Relaxed point defects in SrAl2O4 (P21)

Each is one defect in a periodic cell, named by the atoms that it adds and removes. Nearby atoms may have rearranged, and its site needn't be the most stable one. Unless it was free, the lattice is the bulk crystal's, which may come from another functional.

One interstitial Br atom (Al24BrO48Sr12, net moment 1 μB), relaxed in r2SCAN with the lattice free:
85
Lattice="0.0273 8.8416 0.0306 4.7226 17.7268 8.5818 10.8437 8.8458 -8.4713" pbc="T T T"
Al 9.249 10.317 -6.806
O 10.269 11.742 -6.679
O 10.35 14.801 -6.61
O 10.175 17.775 -6.141
Al 9.501 16.177 -5.806
Al 11.783 20.552 -5.723
O 7.313 13.212 -5.643
Sr 11.936 17.647 -4.302
Sr 6.66 8.747 -4.248
O 10.056 15.804 -4.189
O 5.988 11.266 -4.089
Sr 9.294 13.255 -4.106
O 11.253 20.159 -4.102
Al 4.269 7.247 -2.659
O 3.54 8.838 -2.706
Al 9.471 16.138 -2.562
O 8.682 17.696 -2.65
O 13.892 26.566 -2.618
Al 6.485 11.705 -2.458
Al 11.666 20.573 -2.448
O 13.463 23.664 -2.385
O 3.035 2.831 -2.277
O 13.42 20.568 -2.277
O 3.222 5.921 -2.195
O 8.23 11.692 -2.234
O 5.839 13.322 -2.21
O 8.365 14.821 -2.229
O 11.009 22.179 -2.186
Al 3.908 10.217 -1.698
O 5.794 16.131 -1.695
Al 6.766 14.667 -1.554
Al 9.071 19.068 -1.642
Al 14.228 27.958 -1.608
O 5.623 10.555 -1.463
O 10.799 19.404 -1.475
Al 11.945 23.513 -1.505
O 10.93 24.959 -1.504
Sr 4.126 13.253 -0.225
Sr 14.524 30.746 -0.177
O 3.394 9.901 -0.05
Sr 9.395 22.116 -0.148
O 1.606 5.424 0.015
O 8.594 18.678 0.003
Br 14.235 25.003 0.035
O 7.018 14.188 0.12
O 13.644 27.89 0.053
Sr 1.164 8.951 0.227
O 12.131 22.929 0.177
Sr 6.276 17.686 0.287
Sr 11.411 26.621 0.365
O 4.769 14.999 1.47
Al 3.643 10.309 1.641
O 9.962 23.799 1.637
Al 1.296 5.778 1.69
Al 6.485 14.619 1.734
Al 8.803 19.121 1.691
O 4.601 11.765 1.805
O 9.806 20.556 1.827
Al 11.682 23.434 1.827
O 2.095 7.29 2.118
O 2.022 10.401 2.297
O 7.309 16.096 2.271
O 4.558 17.758 2.26
O 7.191 19.253 2.333
Al 3.872 16.147 2.437
O 9.727 26.591 2.367
O 12.46 24.883 2.527
O 12.38 28.068 2.489
Al 9.082 24.968 2.589
O 1.737 13.267 2.733
Al 6.109 20.543 2.796
O 6.823 22.141 2.878
Al 11.278 29.372 2.869
O 4.199 15.739 4.094
Sr 6.25 17.573 4.215
Sr 3.648 13.228 4.338
O 9.447 24.581 4.268
O 5.585 20.09 4.418
Sr 8.837 22.085 4.432
Al 3.788 16.118 5.758
Al 6.013 20.57 6.049
O 5.377 22.201 6.243
O 5.466 25.072 6.461
Al 6.27 23.576 6.883
O 5.098 19.507 7.107
